Relaxed structures: Co3AuSb12

One point defect at a time was put into Co3AuSb12: Co vacancy; Sb vacancy (next to 1 Au, 1 Co and 2 Sb); Co-on-Sb antisite (next to 2 Co). The perfect cell has 32 atoms. Its lattice was held, and the atoms relaxed.

Co3AuSb12 (R-3), relaxed in r2SCAN:
{"group": "R-3", "cell": {"a": 13.104, "c": 7.94}, "sites": [["Au", "3b", 0, 0, 0.5], ["Co", "9d", 0, 0.5, 0.5], ["Sb", "18f", 0.0071, 0.8237, 0.3225], ["Sb", "18f", 0.0574, 0.274, 0.1156]]}

Co3AuSb12 (R-3), relaxed in PBEsol:
{"group": "R-3", "cell": {"a": 13.004, "c": 7.867}, "sites": [["Au", "3b", 0, 0, 0.5], ["Co", "9d", 0, 0.5, 0.5], ["Sb", "18f", 0.0064, 0.8231, 0.3239], ["Sb", "18f", 0.0562, 0.2729, 0.1135]]}

A neutral Co vacancy in Co3AuSb12 (R-3), 32-atom cell, relaxed in r2SCAN:
31
Lattice="6.5521 -3.7829 5.2931 -6.5521 -3.7829 5.2931 0 -7.5658 -5.2931" pbc="T T T"
Au 0 -7.566 -1.323
Sb 3.33 -10.696 -0.905
Sb 1.043 -3.117 -0.914
Sb -1.254 -9.676 0.113
Sb 2.336 -7.489 0.108
Sb -1.255 -5.575 0.082
Sb -2.164 -2.469 0.916
Co 3.276 -9.457 1.323
Co 0 -3.783 1.323
Sb 1.011 -10.667 1.712
Sb -3.292 -6.884 1.734
Sb 2.164 -5.097 1.73
Sb 4.216 -11.426 2.538
Sb -5.298 -9.239 2.533
Sb 1.255 -1.991 2.564
Sb 5.452 -5.863 2.731
Sb -4.195 -3.686 2.742
Sb -1.234 -13.157 2.754
Sb -2.21 -10.077 3.582
Sb 3.222 -8.218 3.552
Sb -1.043 -4.449 3.561
Co 0 -11.349 3.97
Co -3.276 -5.674 3.97
Co 3.276 -5.674 3.97
Sb 2.21 -12.62 4.357
Sb 1.234 -9.54 5.185
Sb -2.357 -7.663 5.198
Sb 1.1 -5.486 5.209
Sb -1.011 -12.03 6.227
Sb -3.26 -4.464 6.205
Au 0 -7.566 6.616

A neutral Co vacancy in Co3AuSb12 (R-3), 32-atom cell, relaxed in PBEsol:
31
Lattice="6.5022 -3.7541 5.2445 -6.5022 -3.7541 5.2445 0 -7.5081 -5.2445" pbc="T T T"
Au 0 -7.508 -1.311
Sb 3.313 -10.628 -0.883
Sb -4.332 -8.785 -0.873
Sb -1.267 -9.565 0.126
Sb 2.333 -7.435 0.087
Sb -1.238 -5.523 0.072
Sb -2.134 -2.449 0.893
Co 3.251 -9.385 1.311
Co 0 -3.754 1.311
Sb 1.012 -10.567 1.712
Sb -3.236 -6.872 1.735
Sb 2.134 -5.06 1.729
Sb 4.169 -11.335 2.535
Sb -5.235 -9.205 2.496
Sb 1.238 -1.985 2.55
Sb -1.225 -13.041 2.714
Sb 5.402 -5.822 2.695
Sb -4.161 -3.667 2.71
Sb -2.17 -9.985 3.496
Sb 3.189 -8.143 3.505
Sb -1.046 -4.415 3.522
Co 0 -11.262 3.933
Co -3.251 -5.631 3.933
Co 3.251 -5.631 3.933
Sb -5.456 -6.847 4.345
Sb 1.225 -9.483 5.153
Sb -2.341 -7.595 5.157
Sb 1.1 -5.441 5.171
Sb -3.266 -4.39 6.132
Sb -1.012 -11.957 6.155
Au 0 -7.508 6.556

A neutral Sb vacancy (next to 1 Au, 1 Co and 2 Sb) in Co3AuSb12 (R-3), 32-atom cell, relaxed in r2SCAN:
31
Lattice="6.5521 -3.7829 5.2931 -6.5521 -3.7829 5.2931 0 -7.5658 -5.2931" pbc="T T T"
Au 0.023 -7.552 -1.34
Sb 3.33 -10.679 -0.899
Sb 1.036 -3.09 -0.892
Sb -1.06 -9.581 0.103
Sb -1.199 -5.572 0.088
Sb -3.335 -11.986 0.928
Sb 5.442 -8.223 0.896
Co -3.25 -9.431 1.308
Co -0.003 -3.739 1.345
Co 3.3 -9.539 1.359
Sb 2.116 -5.298 1.61
Sb 1.07 -10.654 1.747
Sb -3.182 -6.909 1.736
Sb 4.176 -11.463 2.56
Sb -5.439 -9.283 2.595
Sb 1.277 -1.983 2.609
Sb -1.247 -13.131 2.747
Sb 5.429 -5.843 2.728
Sb -4.208 -3.699 2.736
Sb 3.203 -8.207 3.518
Sb -2.19 -10.044 3.58
Sb -1.042 -4.419 3.568
Co 0.027 -11.342 3.965
Co -3.279 -5.669 3.98
Co 3.261 -5.655 3.955
Sb 2.171 -12.683 4.373
Sb 1.25 -9.548 5.2
Sb -2.378 -7.694 5.209
Sb 1.098 -5.473 5.189
Sb 4.354 -6.237 6.206
Au -0.008 -7.554 6.61

A neutral Sb vacancy (next to 1 Au, 1 Co and 2 Sb) in Co3AuSb12 (R-3), 32-atom cell, relaxed in PBEsol:
31
Lattice="6.5022 -3.7541 5.2445 -6.5022 -3.7541 5.2445 0 -7.5081 -5.2445" pbc="T T T"
Au 0.043 -7.498 -1.316
Sb 3.314 -10.615 -0.874
Sb 1.035 -3.056 -0.873
Sb -1.068 -9.515 0.089
Sb -1.189 -5.522 0.074
Sb -3.32 -11.885 0.905
Sb 5.377 -8.165 0.87
Co 3.281 -9.466 1.346
Co -3.232 -9.363 1.305
Co -0.002 -3.718 1.33
Sb 2.087 -5.267 1.598
Sb 1.07 -10.56 1.744
Sb -3.153 -6.869 1.737
Sb 4.155 -11.37 2.556
Sb -5.399 -9.209 2.572
Sb 1.265 -1.989 2.593
Sb -1.232 -13.025 2.713
Sb 5.38 -5.798 2.694
Sb -4.169 -3.675 2.704
Sb -2.151 -9.949 3.527
Sb 3.166 -8.132 3.465
Sb -1.044 -4.399 3.52
Co 0.018 -11.255 3.931
Co -3.255 -5.623 3.943
Co 3.236 -5.616 3.914
Sb 2.141 -12.58 4.351
Sb 1.238 -9.485 5.163
Sb -2.363 -7.612 5.175
Sb 1.101 -5.43 5.152
Sb 4.338 -6.192 6.134
Au -0.004 -7.496 6.55

A neutral Co-on-Sb antisite (next to 2 Co) in Co3AuSb12 (R-3), 32-atom cell, spin-polarized, relaxed in r2SCAN:
32
Lattice="6.5521 -3.7829 5.2931 -6.5521 -3.7829 5.2931 0 -7.5658 -5.2931" pbc="T T T"
Au -0.006 -7.563 -1.36
Co 3.066 -10.713 -0.87
Sb 2.373 -7.53 0.034
Sb -1.098 -9.633 0.065
Sb -1.249 -5.572 0.076
Sb 5.491 -8.254 0.901
Sb -3.336 -12.036 0.968
Co -3.268 -9.453 1.304
Co 0.005 -3.774 1.304
Co 3.267 -9.416 1.358
Sb 1.062 -10.637 1.708
Sb -3.205 -6.905 1.717
Sb 2.222 -5.078 1.759
Sb 4.224 -11.406 2.476
Sb -5.448 -9.279 2.534
Sb -4.182 -3.677 2.705
Sb 1.347 -2.099 2.68
Sb 5.445 -5.826 2.75
Sb -1.426 -13.299 2.985
Sb -2.148 -10.027 3.538
Sb -1.023 -4.451 3.541
Sb 3.19 -8.23 3.572
Co 3.285 -5.761 3.944
Co -0.008 -11.366 3.957
Co -3.262 -5.664 3.963
Sb 2.184 -12.657 4.342
Sb -5.5 -6.873 4.377
Sb 1.233 -9.557 5.219
Sb -2.301 -7.63 5.198
Sb 1.186 -5.37 5.169
Sb 4.416 -6.216 6.151
Au 0.016 -7.498 6.623

A neutral Co-on-Sb antisite (next to 2 Co) in Co3AuSb12 (R-3), 32-atom cell, spin-polarized, relaxed in PBEsol:
32
Lattice="6.5022 -3.7541 5.2445 -6.5022 -3.7541 5.2445 0 -7.5081 -5.2445" pbc="T T T"
Au -0.006 -7.507 -1.339
Co 3.053 -10.58 -0.886
Sb 2.368 -7.503 0.003
Sb -1.101 -9.566 0.055
Sb -1.237 -5.508 0.061
Sb 5.443 -8.205 0.89
Co -3.246 -9.385 1.286
Co 3.242 -9.358 1.337
Co 0.021 -3.752 1.299
Sb 1.055 -10.555 1.712
Sb -3.181 -6.864 1.703
Sb 2.21 -5.033 1.744
Sb 4.187 -11.315 2.471
Sb -5.394 -9.21 2.524
Sb 5.41 -5.769 2.709
Sb -4.138 -3.657 2.66
Sb 1.362 -2.114 2.699
Sb -1.507 -13.247 3.021
Sb -2.117 -9.96 3.482
Sb 3.157 -8.135 3.518
Sb -1.021 -4.437 3.493
Co -0.021 -11.3 3.923
Co 3.276 -5.663 3.915
Co -3.236 -5.62 3.917
Sb 2.148 -12.564 4.316
Sb -5.443 -6.806 4.353
Sb -2.281 -7.563 5.145
Sb 1.186 -5.326 5.139
Sb 1.206 -9.495 5.168
Sb 4.413 -6.161 6.088
Sb -3.318 -4.431 6.185
Au 0.011 -7.426 6.564
